Relaxed structures: P3221 SiO2(10-10) on Cmcm BaPdS2(110)

4 cells of SiO2(10-10) on 3 of BaPdS2(110), with [0001] along [001]; the film is strained by +4.1% and −2.8% in the plane and −0.5% along its normal. The learned potential PET-MAD placed the film on the substrate, for up to three pairs of terminations. DFT then relaxed up to 6 Å on each side of the interface, with the rest of the substrate held and the rest of the film rigid, and the same atoms of each slab alone.

The interface (24 Ba, 120 O, 24 Pd, 48 S and 60 Si atoms), relaxed in r2SCAN+rVV10:
276
Lattice="5.6048 0 0 0 18.9562 0 0 0 56" pbc="T T F"
S 4.204 4.353 6.812
S 4.204 10.671 6.812
S 4.204 16.99 6.812
Ba 4.206 1.13 7.022
Ba 4.206 7.449 7.022
Ba 4.206 13.768 7.022
S 1.404 6.271 7.843
S 1.404 12.589 7.843
S 1.404 18.908 7.843
Pd 0.011 4.503 8.688
Pd 2.798 4.508 8.692
Pd 0.011 10.822 8.688
Pd 2.798 10.827 8.692
Pd 0.011 17.14 8.688
Pd 2.798 17.145 8.692
S 4.206 2.796 9.56
S 4.206 9.114 9.56
S 4.206 15.433 9.56
S 1.402 4.587 10.64
S 1.402 10.906 10.64
S 1.402 17.225 10.64
Ba 1.404 1.384 10.744
Ba 1.404 7.703 10.744
Ba 1.404 14.021 10.744
Ba 4.204 4.122 12.448
Ba 4.204 10.44 12.448
Ba 4.204 16.759 12.448
S 4.204 0.945 12.538
S 4.204 7.264 12.538
S 4.204 13.582 12.538
S 1.401 2.681 13.641
S 1.401 8.999 13.641
S 1.401 15.318 13.641
Pd 0 0.95 14.448
Pd 2.802 0.95 14.448
Pd 0 7.269 14.448
Pd 2.802 7.269 14.448
Pd 0 13.588 14.448
Pd 2.802 13.588 14.448
S 4.204 5.538 15.254
S 4.204 11.857 15.254
S 4.204 18.176 15.254
S 1.401 0.955 16.357
Ba 1.401 4.097 16.447
S 1.401 7.274 16.357
Ba 1.401 10.416 16.447
S 1.401 13.592 16.357
Ba 1.401 16.735 16.447
Ba 4.204 0.487 18.168
Ba 4.204 6.806 18.168
Ba 4.204 13.125 18.168
S 4.204 3.629 18.258
S 4.204 9.948 18.258
S 4.204 16.267 18.258
S 1.401 5.365 19.361
S 1.401 11.684 19.361
S 1.401 18.003 19.361
Pd 0 3.634 20.168
Pd 2.802 3.634 20.168
Pd 0 9.953 20.168
Pd 2.802 9.953 20.168
Pd 0 16.272 20.168
Pd 2.802 16.272 20.168
S 4.204 1.904 20.974
S 4.204 8.223 20.974
S 4.204 14.541 20.974
S 1.401 3.639 22.077
S 1.401 9.958 22.077
S 1.401 16.277 22.077
Ba 1.401 0.463 22.167
Ba 1.401 6.781 22.167
Ba 1.401 13.1 22.167
Ba 4.166 3.169 23.829
S 4.084 6.352 23.887
Ba 4.182 9.486 23.902
S 4.204 18.929 23.883
Ba 4.412 15.721 23.981
S 4.698 12.505 24.223
S 1.227 1.875 25.014
S 1.276 8.159 25.129
S 1.889 14.178 25.151
Pd 2.615 0.058 25.533
Pd 2.592 6.28 25.642
Pd 5.447 6.319 25.828
Pd 5.471 0.1 25.9
Pd 0.519 12.573 26.173
Pd 3.349 12.637 26.171
S 3.991 4.666 26.488
S 3.951 17.46 26.506
S 4.778 11.02 27.401
Ba 1.716 3.072 27.847
S 0.843 6.119 27.917
Ba 1.803 15.835 27.866
S 1.955 12.689 27.976
O 4.814 15.09 28.014
S 0.767 0.036 28.088
Ba 1.962 9.191 28.131
O 3.792 1.827 28.241
O 3.762 7.587 28.641
Si 4.787 1.04 29.153
Si 4.742 6.502 29.201
Si 4.841 11.529 29.493
Si 4.754 14.723 29.526
O 4.031 5.152 29.889
O 4.755 13.099 29.866
O 0.036 2.168 30.057
O 3.701 10.531 30.158
O 4.109 18.951 30.232
O 0.616 11.061 30.27
O 3.371 15.172 30.296
O 0.364 15.572 30.309
O 0.046 7.106 30.427
O 1.907 3.813 30.796
O 1.991 8.694 30.992
O 1.861 17.746 30.955
Si 3.094 4.873 31.18
O 1.888 13.227 31.239
Si 1.048 2.498 31.264
Si 2.93 18.919 31.332
O 2.134 1.345 31.411
Si 1.214 7.333 31.474
Si 3.096 9.779 31.481
Si 0.944 16.524 31.503
O 2.36 6.23 31.62
Si 1.184 11.835 31.603
Si 2.805 14.481 31.657
O 2.301 10.907 32.313
O 4.156 9.067 32.423
O 1.929 15.607 32.391
O 5.358 17.03 32.43
O 3.91 4.38 32.489
O 0.242 2.665 32.65
O 5.563 12.042 32.615
O 3.971 14.093 32.672
O 3.585 18.823 32.819
O 0.471 7.381 32.903
Si 4.94 3.682 33.521
Si 4.784 18.028 33.548
Si 5.034 8.39 33.586
Si 4.928 13.173 33.565
O 0.37 4.744 34.171
O 0.359 9.55 34.183
O 0.456 14.13 34.182
O 0.366 18.954 34.157
O 4.124 2.934 34.721
O 4.124 7.673 34.721
O 4.124 12.412 34.721
O 4.124 17.152 34.721
O 1.687 2.003 35.298
O 1.687 6.742 35.298
O 1.687 11.481 35.298
O 1.687 16.22 35.298
Si 1.039 0.547 35.538
Si 1.039 5.286 35.538
Si 1.039 10.025 35.538
Si 1.039 14.764 35.538
Si 2.923 2.916 35.807
Si 2.923 7.655 35.807
Si 2.923 12.394 35.807
Si 2.923 17.133 35.807
O 2.274 4.372 36.047
O 2.274 9.111 36.047
O 2.274 13.85 36.047
O 2.274 18.589 36.047
O 5.445 0.566 36.625
O 5.445 5.305 36.625
O 5.445 10.044 36.625
O 5.445 14.783 36.625
O 3.576 2.396 37.188
O 3.576 7.135 37.188
O 3.576 11.874 37.188
O 3.576 16.613 37.188
Si 4.784 1.488 37.772
Si 4.784 6.227 37.772
Si 4.784 10.966 37.772
Si 4.784 15.705 37.772
O 0.385 2.396 38.358
O 0.385 7.135 38.358
O 0.385 11.874 38.358
O 0.385 16.613 38.358
O 4.124 0.565 38.921
O 4.124 5.304 38.921
O 4.124 10.043 38.921
O 4.124 14.782 38.921
O 1.687 4.373 39.498
O 1.687 9.112 39.498
O 1.687 13.851 39.498
O 1.687 18.59 39.498
Si 1.039 2.916 39.738
Si 1.039 7.655 39.738
Si 1.039 12.394 39.738
Si 1.039 17.134 39.738
Si 2.923 0.546 40.007
Si 2.923 5.286 40.007
Si 2.923 10.025 40.007
Si 2.923 14.764 40.007
O 2.274 2.002 40.247
O 2.274 6.741 40.247
O 2.274 11.48 40.247
O 2.274 16.219 40.247
O 5.445 2.936 40.825
O 5.445 7.675 40.825
O 5.445 12.414 40.825
O 5.445 17.153 40.825
O 3.576 0.026 41.388
O 3.576 4.765 41.388
O 3.576 9.504 41.388
O 3.576 14.243 41.388
Si 4.784 3.857 41.972
Si 4.784 8.596 41.972
Si 4.784 13.335 41.972
Si 4.784 18.075 41.972
O 0.385 0.026 42.558
O 0.385 4.765 42.558
O 0.385 9.504 42.558
O 0.385 14.243 42.558
O 4.124 2.934 43.121
O 4.124 7.673 43.121
O 4.124 12.412 43.121
O 4.124 17.152 43.121
O 1.687 2.003 43.698
O 1.687 6.742 43.698
O 1.687 11.481 43.698
O 1.687 16.22 43.698
Si 1.039 0.547 43.938
Si 1.039 5.286 43.938
Si 1.039 10.025 43.938
Si 1.039 14.764 43.938
Si 2.929 2.918 44.207
Si 2.929 7.658 44.207
Si 2.929 12.397 44.207
Si 2.929 17.136 44.207
O 2.271 4.371 44.463
O 2.271 9.111 44.463
O 2.271 13.85 44.463
O 2.271 18.589 44.463
O 5.428 0.543 45.018
O 5.428 5.282 45.018
O 5.428 10.021 45.018
O 5.428 14.76 45.018
O 3.629 2.424 45.573
O 3.629 7.163 45.573
O 3.629 11.902 45.573
O 3.629 16.641 45.573
Si 4.808 1.495 46.172
Si 4.808 6.234 46.172
Si 4.808 10.973 46.172
Si 4.808 15.712 46.172
O 0.465 2.211 46.839
O 0.465 6.95 46.839
O 0.465 11.69 46.839
O 0.465 16.428 46.839
O 4.04 0.615 47.318
O 4.04 5.354 47.318
O 4.04 10.093 47.318
O 4.04 14.832 47.318
O 2.145 3.689 47.973
O 2.145 8.428 47.973
O 2.145 13.167 47.973
O 2.145 17.906 47.973
Si 2.74 0.365 48.154
Si 2.74 5.104 48.154
Si 2.74 9.843 48.154
Si 2.74 14.582 48.154
Si 0.867 2.689 48.385
Si 0.867 7.428 48.385
Si 0.867 12.167 48.385
Si 0.867 16.906 48.385
O 1.881 1.423 48.915
O 1.881 6.162 48.915
O 1.881 10.902 48.915
O 1.881 15.64 48.915
O 5.318 3.2 49.247
O 5.318 7.939 49.247
O 5.318 12.678 49.247
O 5.318 17.417 49.247

The strained slab of P3221 SiO2(10-10) alone (120 O and 60 Si atoms), relaxed in r2SCAN+rVV10:
180
Lattice="5.6048 0 0 0 18.9562 0 0 0 34.56" pbc="T T F"
O 4.486 15.707 6.684
Si 4.704 15.409 8.149
O 3.262 3.211 8.412
O 0.334 2.449 8.588
O 4.617 13.71 8.562
Si 4.352 2.193 8.714
O 0.477 7.359 8.755
O 0.786 11.767 8.88
O 0.474 16.046 8.896
O 3.802 11.099 9.1
Si 4.867 12.276 9.086
O 3.65 8.649 9.224
O 4.002 0.734 9.277
O 3.908 5.923 9.273
O 3.58 15.833 9.31
Si 4.565 7.383 9.355
O 1.719 18.369 9.763
Si 1.077 2.959 9.945
O 1.593 4.493 9.956
O 1.969 13.842 10.01
Si 1.24 7.83 10.117
Si 0.902 16.988 10.1
O 1.557 9.371 10.158
Si 3.067 10.081 10.208
Si 1.414 12.394 10.247
Si 2.778 0.461 10.345
Si 2.843 5.387 10.393
Si 2.858 15.103 10.505
O 2.074 1.903 10.612
O 2.215 6.827 10.88
O 5.4 12.522 10.911
O 5.359 2.978 10.963
O 5.345 7.622 10.986
O 2.385 11.446 11.041
O 5.191 17.379 10.951
O 1.861 16.184 11.156
O 3.856 9.644 11.583
O 3.635 4.813 11.664
O 3.783 14.477 11.704
O 3.453 0.123 11.782
Si 4.818 3.849 12.211
Si 4.808 13.387 12.236
Si 4.717 18.169 12.24
Si 4.836 8.613 12.256
O 0.378 0.056 12.816
O 0.438 4.736 12.804
O 0.525 9.361 12.823
O 0.52 14.098 12.825
O 4.173 2.927 13.368
O 4.173 7.666 13.368
O 4.173 12.405 13.368
O 4.173 17.144 13.368
O 1.735 1.996 13.945
O 1.735 6.734 13.945
O 1.735 11.474 13.945
O 1.735 16.213 13.945
Si 1.088 0.539 14.184
Si 1.088 5.278 14.184
Si 1.088 10.017 14.184
Si 1.088 14.756 14.184
Si 2.972 2.908 14.454
Si 2.972 7.647 14.454
Si 2.972 12.386 14.454
Si 2.972 17.125 14.454
O 2.323 4.364 14.694
O 2.323 9.103 14.694
O 2.323 13.842 14.694
O 2.323 18.581 14.694
O 5.494 0.558 15.272
O 5.494 5.298 15.272
O 5.494 10.037 15.272
O 5.494 14.776 15.272
O 3.625 2.388 15.835
O 3.625 7.127 15.835
O 3.625 11.866 15.835
O 3.625 16.605 15.835
Si 4.832 1.48 16.419
Si 4.832 6.219 16.419
Si 4.832 10.958 16.419
Si 4.832 15.697 16.419
O 0.434 2.388 17.005
O 0.434 7.127 17.005
O 0.434 11.866 17.005
O 0.434 16.605 17.005
O 4.173 0.557 17.568
O 4.173 5.296 17.568
O 4.173 10.035 17.568
O 4.173 14.774 17.568
O 1.735 4.365 18.145
O 1.735 9.104 18.145
O 1.735 13.843 18.145
O 1.735 18.582 18.145
Si 1.088 2.909 18.384
Si 1.088 7.648 18.384
Si 1.088 12.387 18.384
Si 1.088 17.126 18.384
Si 2.972 0.539 18.654
Si 2.972 5.278 18.654
Si 2.972 10.017 18.654
Si 2.972 14.756 18.654
O 2.323 1.994 18.894
O 2.323 6.734 18.894
O 2.323 11.473 18.894
O 2.323 16.212 18.894
O 5.494 2.928 19.472
O 5.494 7.667 19.472
O 5.494 12.406 19.472
O 5.494 17.145 19.472
O 3.625 0.018 20.035
O 3.625 4.758 20.035
O 3.625 9.497 20.035
O 3.625 14.236 20.035
Si 4.832 3.85 20.619
Si 4.832 8.589 20.619
Si 4.832 13.328 20.619
Si 4.832 18.067 20.619
O 0.434 0.019 21.205
O 0.434 4.758 21.205
O 0.434 9.497 21.205
O 0.434 14.236 21.205
O 4.173 2.927 21.768
O 4.173 7.666 21.768
O 4.173 12.405 21.768
O 4.173 17.144 21.768
O 1.735 1.996 22.345
O 1.735 6.734 22.345
O 1.735 11.474 22.345
O 1.735 16.213 22.345
Si 1.088 0.539 22.584
Si 1.088 5.278 22.584
Si 1.088 10.017 22.584
Si 1.088 14.756 22.584
Si 2.977 2.911 22.854
Si 2.977 7.65 22.854
Si 2.977 12.389 22.854
Si 2.977 17.128 22.854
O 2.32 4.364 23.11
O 2.32 9.103 23.11
O 2.32 13.842 23.11
O 2.32 18.581 23.11
O 5.477 0.536 23.665
O 5.477 5.275 23.665
O 5.477 10.014 23.665
O 5.477 14.753 23.665
O 3.678 2.416 24.22
O 3.678 7.155 24.22
O 3.678 11.894 24.22
O 3.678 16.633 24.22
Si 4.856 1.488 24.819
Si 4.856 6.227 24.819
Si 4.856 10.966 24.819
Si 4.856 15.705 24.819
O 0.514 2.204 25.486
O 0.514 6.943 25.486
O 0.514 11.682 25.486
O 0.514 16.421 25.486
O 4.089 0.608 25.964
O 4.089 5.347 25.964
O 4.089 10.086 25.964
O 4.089 14.825 25.964
O 2.193 3.681 26.62
O 2.193 8.42 26.62
O 2.193 13.159 26.62
O 2.193 17.898 26.62
Si 2.789 0.357 26.801
Si 2.789 5.097 26.801
Si 2.789 9.836 26.801
Si 2.789 14.575 26.801
Si 0.915 2.681 27.032
Si 0.915 7.42 27.032
Si 0.915 12.159 27.032
Si 0.915 16.898 27.032
O 1.93 1.416 27.562
O 1.93 6.155 27.562
O 1.93 10.894 27.562
O 1.93 15.633 27.562
O 5.366 3.192 27.894
O 5.366 7.931 27.894
O 5.366 12.671 27.894
O 5.366 17.41 27.894

The interface (24 Ba, 120 O, 24 Pd, 48 S and 60 Si atoms), relaxed in r2SCAN+rVV10:
276
Lattice="5.6048 0 0 0 18.9562 0 0 0 57.6" pbc="T T F"
S 4.204 4.353 7.253
S 4.204 10.671 7.253
S 4.204 16.99 7.253
Ba 4.206 1.13 7.463
Ba 4.206 7.449 7.463
Ba 4.206 13.768 7.463
S 1.404 6.271 8.284
S 1.404 12.589 8.284
S 1.404 18.908 8.284
Pd 0.011 4.503 9.13
Pd 2.798 4.508 9.133
Pd 0.011 10.822 9.13
Pd 2.798 10.827 9.133
Pd 0.011 17.14 9.13
Pd 2.798 17.145 9.133
S 4.206 2.796 10.002
S 4.206 9.114 10.002
S 4.206 15.433 10.002
S 1.402 4.587 11.081
S 1.402 10.906 11.081
S 1.402 17.225 11.081
Ba 1.404 1.384 11.185
Ba 1.404 7.703 11.185
Ba 1.404 14.021 11.185
Ba 4.204 4.122 12.89
Ba 4.204 10.44 12.89
Ba 4.204 16.759 12.89
S 4.204 0.945 12.98
S 4.204 7.264 12.98
S 4.204 13.582 12.98
S 1.401 2.681 14.083
S 1.401 8.999 14.083
S 1.401 15.318 14.083
Pd 0 0.95 14.889
Pd 2.802 0.95 14.889
Pd 0 7.269 14.889
Pd 2.802 7.269 14.889
Pd 0 13.588 14.889
Pd 2.802 13.588 14.889
S 4.204 5.538 15.696
S 4.204 11.857 15.696
S 4.204 18.176 15.696
S 1.401 0.955 16.799
S 1.401 7.274 16.799
S 1.401 13.592 16.799
Ba 1.401 4.097 16.889
Ba 1.401 10.416 16.889
Ba 1.401 16.735 16.889
Ba 4.204 0.487 18.61
Ba 4.204 6.806 18.61
Ba 4.204 13.125 18.61
S 4.204 3.629 18.7
S 4.204 9.948 18.7
S 4.204 16.267 18.7
S 1.401 5.365 19.803
S 1.401 11.684 19.803
S 1.401 18.003 19.803
Pd 0 3.634 20.609
Pd 2.802 3.634 20.609
Pd 0 9.953 20.609
Pd 2.802 9.953 20.609
Pd 0 16.272 20.609
Pd 2.802 16.272 20.609
S 4.204 1.904 21.416
S 4.204 8.223 21.416
S 4.204 14.541 21.416
S 1.401 3.639 22.519
S 1.401 9.958 22.519
S 1.401 16.277 22.519
Ba 1.401 0.463 22.609
Ba 1.401 6.781 22.609
Ba 1.401 13.1 22.609
Ba 4.2 3.219 24.289
Ba 4.19 15.837 24.323
S 4.335 0.02 24.432
Ba 4.152 9.49 24.465
S 4.188 12.671 24.491
S 4.204 6.343 24.594
S 1.514 1.725 25.351
S 1.337 14.5 25.439
S 1.348 7.993 25.75
Pd 0.153 -0.001 26.245
Pd 2.957 0.09 26.33
Pd 0.008 6.156 26.419
Pd 5.554 12.812 26.353
Pd 2.779 12.867 26.38
Pd 2.794 6.207 26.517
S 4.141 4.49 27.142
S 4.095 11.107 27.121
S 4.312 17.346 27.068
Ba 1.05 3.106 27.944
Ba 1.457 16.144 28.09
S 1.649 0.248 28.305
S 1.472 13.048 28.36
S 1.605 6.061 28.567
Ba 0.927 9.714 28.576
O 4.948 2.158 29.343
O 5.122 7.788 29.478
O 5.252 16.086 29.652
O 5.129 11.152 30.008
O 2.695 3.369 30.155
Si 2.324 4.942 30.303
O 2.891 17.347 30.288
Si 2.136 13.6 30.373
Si 2.201 18.806 30.374
Si 3.986 2.361 30.544
Si 4.219 7.17 30.56
O 2.737 7.939 30.6
O 3.15 14.845 30.641
Si 4.081 16.256 30.66
O 3.728 5.633 30.751
O 2.764 12.178 30.792
O 3.18 0.984 30.985
Si 4.156 11.44 31.161
O 0.822 18.738 31.241
O 0.795 13.909 31.251
O 1.091 4.97 31.404
O 0.977 9.57 31.535
Si 2.458 8.968 31.753
O 4.77 3.029 31.855
O 3.636 9.997 31.916
O 4.796 7.505 32.135
O 4.667 16.845 32.106
Si 0.334 3.962 32.474
O 4.745 12.194 32.476
Si 0.218 17.922 32.519
Si 0.17 8.656 32.595
Si 0.306 13.284 32.655
O 1.752 7.998 33.12
O 1.535 3.094 33.164
O 1.629 12.558 33.227
O 1.535 17.212 33.167
O 5.219 0.015 33.629
O 5.259 4.879 33.664
O 5.308 14.354 33.713
O 5.385 9.512 33.86
O 2.884 1.098 34.322
O 2.861 5.826 34.307
O 2.874 15.287 34.333
O 2.853 10.53 34.378
Si 2.215 2.546 34.523
Si 2.23 16.752 34.541
Si 2.259 7.27 34.59
Si 2.248 12.021 34.584
Si 4.116 0.166 34.821
Si 4.116 4.905 34.821
Si 4.116 9.644 34.821
Si 4.116 14.383 34.821
O 3.467 3.449 35.061
O 3.467 8.188 35.061
O 3.467 12.928 35.061
O 3.467 17.666 35.061
O 1.034 2.516 35.639
O 1.034 7.255 35.639
O 1.034 11.994 35.639
O 1.034 16.733 35.639
O 4.77 0.686 36.201
O 4.77 5.425 36.201
O 4.77 10.164 36.201
O 4.77 14.903 36.201
Si 0.372 1.594 36.786
Si 0.372 6.333 36.786
Si 0.372 11.072 36.786
Si 0.372 15.811 36.786
O 1.579 0.686 37.371
O 1.579 5.425 37.371
O 1.579 10.164 37.371
O 1.579 14.903 37.371
O 5.317 2.517 37.934
O 5.317 7.256 37.934
O 5.317 11.995 37.934
O 5.317 16.734 37.934
O 2.88 3.448 38.512
O 2.88 8.187 38.512
O 2.88 12.926 38.512
O 2.88 17.666 38.512
Si 2.233 0.166 38.751
Si 2.233 4.905 38.751
Si 2.233 9.644 38.751
Si 2.233 14.383 38.751
Si 4.116 2.535 39.021
Si 4.116 7.274 39.021
Si 4.116 12.014 39.021
Si 4.116 16.753 39.021
O 3.467 1.08 39.261
O 3.467 5.819 39.261
O 3.467 10.558 39.261
O 3.467 15.297 39.261
O 1.034 0.146 39.839
O 1.034 4.885 39.839
O 1.034 9.624 39.839
O 1.034 14.364 39.839
O 4.77 3.056 40.401
O 4.77 7.795 40.401
O 4.77 12.534 40.401
O 4.77 17.273 40.401
Si 0.372 3.964 40.986
Si 0.372 8.703 40.986
Si 0.372 13.442 40.986
Si 0.372 18.181 40.986
O 1.579 3.056 41.571
O 1.579 7.795 41.571
O 1.579 12.534 41.571
O 1.579 17.273 41.571
O 5.317 0.148 42.134
O 5.317 4.887 42.134
O 5.317 9.626 42.134
O 5.317 14.365 42.134
O 2.88 1.079 42.712
O 2.88 5.818 42.712
O 2.88 10.557 42.712
O 2.88 15.296 42.712
Si 2.233 2.535 42.951
Si 2.233 7.274 42.951
Si 2.233 12.013 42.951
Si 2.233 16.752 42.951
Si 4.116 0.166 43.221
Si 4.116 4.905 43.221
Si 4.116 9.644 43.221
Si 4.116 14.383 43.221
O 3.467 3.449 43.461
O 3.467 8.188 43.461
O 3.467 12.928 43.461
O 3.467 17.666 43.461
O 1.034 2.516 44.038
O 1.034 7.255 44.038
O 1.034 11.994 44.038
O 1.034 16.733 44.038
O 4.763 0.696 44.6
O 4.763 5.435 44.6
O 4.763 10.174 44.6
O 4.763 14.913 44.6
Si 0.37 1.595 45.183
Si 0.37 6.333 45.183
Si 0.37 11.073 45.183
Si 0.37 15.812 45.183
O 1.552 0.678 45.789
O 1.552 5.417 45.789
O 1.552 10.156 45.789
O 1.552 14.895 45.789
O 5.343 2.51 46.353
O 5.343 7.249 46.353
O 5.343 11.988 46.353
O 5.343 16.727 46.353
O 2.9 3.443 46.808
O 2.9 8.182 46.808
O 2.9 12.921 46.808
O 2.9 17.66 46.808
Si 2.254 0.142 47.134
Si 2.254 4.881 47.134
Si 2.254 9.62 47.134
Si 2.254 14.359 47.134
Si 4.101 2.542 47.395
Si 4.101 7.281 47.395
Si 4.101 12.02 47.395
Si 4.101 16.759 47.395
O 3.459 1.087 47.639
O 3.459 5.826 47.639
O 3.459 10.566 47.639
O 3.459 15.305 47.639
O 1.109 4.729 48.277
O 1.109 9.468 48.277
O 1.109 14.207 48.277
O 1.109 18.946 48.277
O 4.702 3.145 48.771
O 4.702 7.884 48.771
O 4.702 12.623 48.771
O 4.702 17.362 48.771
Si 0.574 3.563 49.258
Si 0.574 8.302 49.258
Si 0.574 13.041 49.258
Si 0.574 17.78 49.258
O 1.351 2.894 50.364
O 1.351 7.633 50.364
O 1.351 12.372 50.364
O 1.351 17.111 50.364

The strained slab of P3221 SiO2(10-10) alone (120 O and 60 Si atoms), relaxed in r2SCAN+rVV10:
180
Lattice="5.6048 0 0 0 18.9562 0 0 0 34.56" pbc="T T F"
O 5.446 2.294 6.949
O 5.442 7.014 6.946
O 5.444 16.491 6.948
O 5.442 11.763 6.95
O 3.231 4.029 7.228
O 3.246 8.77 7.222
O 3.233 13.506 7.226
O 3.246 18.245 7.221
Si 4.251 2.781 7.769
Si 4.252 7.512 7.765
Si 4.25 12.256 7.769
Si 4.254 16.989 7.766
Si 2.376 0.352 7.96
Si 2.364 5.097 7.963
Si 2.373 9.832 7.96
Si 2.366 14.573 7.963
O 2.99 1.754 8.156
O 2.978 6.5 8.152
O 2.985 11.234 8.159
O 2.982 15.975 8.156
O 1.072 0.101 8.79
O 1.062 4.851 8.796
O 1.07 9.578 8.79
O 1.064 14.327 8.795
O 4.617 3.275 9.319
O 4.624 8.005 9.315
O 4.617 12.753 9.319
O 4.625 17.486 9.315
Si 0.302 8.719 9.949
Si 0.303 18.199 9.949
Si 0.298 3.983 9.951
Si 0.299 13.461 9.951
O 1.48 3.054 10.545
O 1.484 7.793 10.546
O 1.48 12.531 10.545
O 1.484 17.271 10.546
O 5.3 0.204 11.106
O 5.302 4.945 11.111
O 5.299 9.681 11.106
O 5.301 14.423 11.11
O 2.844 1.105 11.657
O 2.844 5.843 11.657
O 2.844 10.583 11.657
O 2.843 15.322 11.657
Si 2.188 2.56 11.907
Si 2.189 7.298 11.908
Si 2.188 12.038 11.907
Si 2.189 16.776 11.908
Si 4.077 0.193 12.181
Si 4.077 4.932 12.181
Si 4.077 9.671 12.181
Si 4.077 14.41 12.181
O 3.428 3.476 12.421
O 3.428 8.215 12.421
O 3.428 12.954 12.421
O 3.428 17.693 12.421
O 0.995 2.543 12.999
O 0.995 7.282 12.999
O 0.995 12.021 12.999
O 0.995 16.76 12.999
O 4.731 0.713 13.562
O 4.731 5.452 13.562
O 4.731 10.191 13.562
O 4.731 14.93 13.562
Si 0.333 1.621 14.146
Si 0.333 6.36 14.146
Si 0.333 11.099 14.146
Si 0.333 15.838 14.146
O 1.54 0.713 14.732
O 1.54 5.452 14.732
O 1.54 10.191 14.732
O 1.54 14.93 14.732
O 5.279 2.544 15.295
O 5.279 7.283 15.295
O 5.279 12.022 15.295
O 5.279 16.761 15.295
O 2.841 3.475 15.872
O 2.841 8.214 15.872
O 2.841 12.953 15.872
O 2.841 17.692 15.872
Si 2.194 0.193 16.111
Si 2.194 4.932 16.111
Si 2.194 9.671 16.111
Si 2.194 14.41 16.111
Si 4.077 2.562 16.381
Si 4.077 7.301 16.381
Si 4.077 12.04 16.381
Si 4.077 16.779 16.381
O 3.428 1.107 16.621
O 3.428 5.846 16.621
O 3.428 10.585 16.621
O 3.428 15.324 16.621
O 0.995 0.173 17.199
O 0.995 4.912 17.199
O 0.995 9.651 17.199
O 0.995 14.39 17.199
O 4.731 3.083 17.762
O 4.731 7.822 17.762
O 4.731 12.561 17.762
O 4.731 17.3 17.762
Si 0.333 3.99 18.346
Si 0.333 8.73 18.346
Si 0.333 13.469 18.346
Si 0.333 18.208 18.346
O 1.54 3.083 18.932
O 1.54 7.822 18.932
O 1.54 12.561 18.932
O 1.54 17.3 18.932
O 5.279 0.174 19.495
O 5.279 4.913 19.495
O 5.279 9.652 19.495
O 5.279 14.392 19.495
O 2.841 1.106 20.072
O 2.841 5.845 20.072
O 2.841 10.584 20.072
O 2.841 15.323 20.072
Si 2.194 2.562 20.311
Si 2.194 7.301 20.311
Si 2.194 12.04 20.311
Si 2.194 16.779 20.311
Si 4.077 0.193 20.581
Si 4.077 4.932 20.581
Si 4.077 9.671 20.581
Si 4.077 14.41 20.581
O 3.428 3.476 20.821
O 3.428 8.215 20.821
O 3.428 12.954 20.821
O 3.428 17.693 20.821
O 0.995 2.543 21.399
O 0.995 7.282 21.399
O 0.995 12.021 21.399
O 0.995 16.76 21.399
O 4.724 0.723 21.961
O 4.724 5.462 21.961
O 4.724 10.201 21.961
O 4.724 14.94 21.961
Si 0.331 1.621 22.544
Si 0.331 6.36 22.544
Si 0.331 11.099 22.544
Si 0.331 15.838 22.544
O 1.513 0.705 23.15
O 1.513 5.444 23.15
O 1.513 10.183 23.15
O 1.513 14.922 23.15
O 5.304 2.537 23.713
O 5.304 7.276 23.713
O 5.304 12.015 23.713
O 5.304 16.754 23.713
O 2.861 3.47 24.168
O 2.861 8.209 24.168
O 2.861 12.948 24.168
O 2.861 17.687 24.168
Si 2.215 0.169 24.494
Si 2.215 4.908 24.494
Si 2.215 9.647 24.494
Si 2.215 14.386 24.494
Si 4.062 2.569 24.755
Si 4.062 7.308 24.755
Si 4.062 12.047 24.755
Si 4.062 16.786 24.755
O 3.42 1.114 24.999
O 3.42 5.853 24.999
O 3.42 10.592 24.999
O 3.42 15.331 24.999
O 1.07 0.017 25.637
O 1.07 4.755 25.637
O 1.07 9.495 25.637
O 1.07 14.234 25.637
O 4.664 3.172 26.132
O 4.664 7.911 26.132
O 4.664 12.65 26.132
O 4.664 17.389 26.132
Si 0.535 3.59 26.619
Si 0.535 8.329 26.619
Si 0.535 13.068 26.619
Si 0.535 17.807 26.619
O 1.312 2.921 27.725
O 1.312 7.66 27.725
O 1.312 12.399 27.725
O 1.312 17.138 27.725
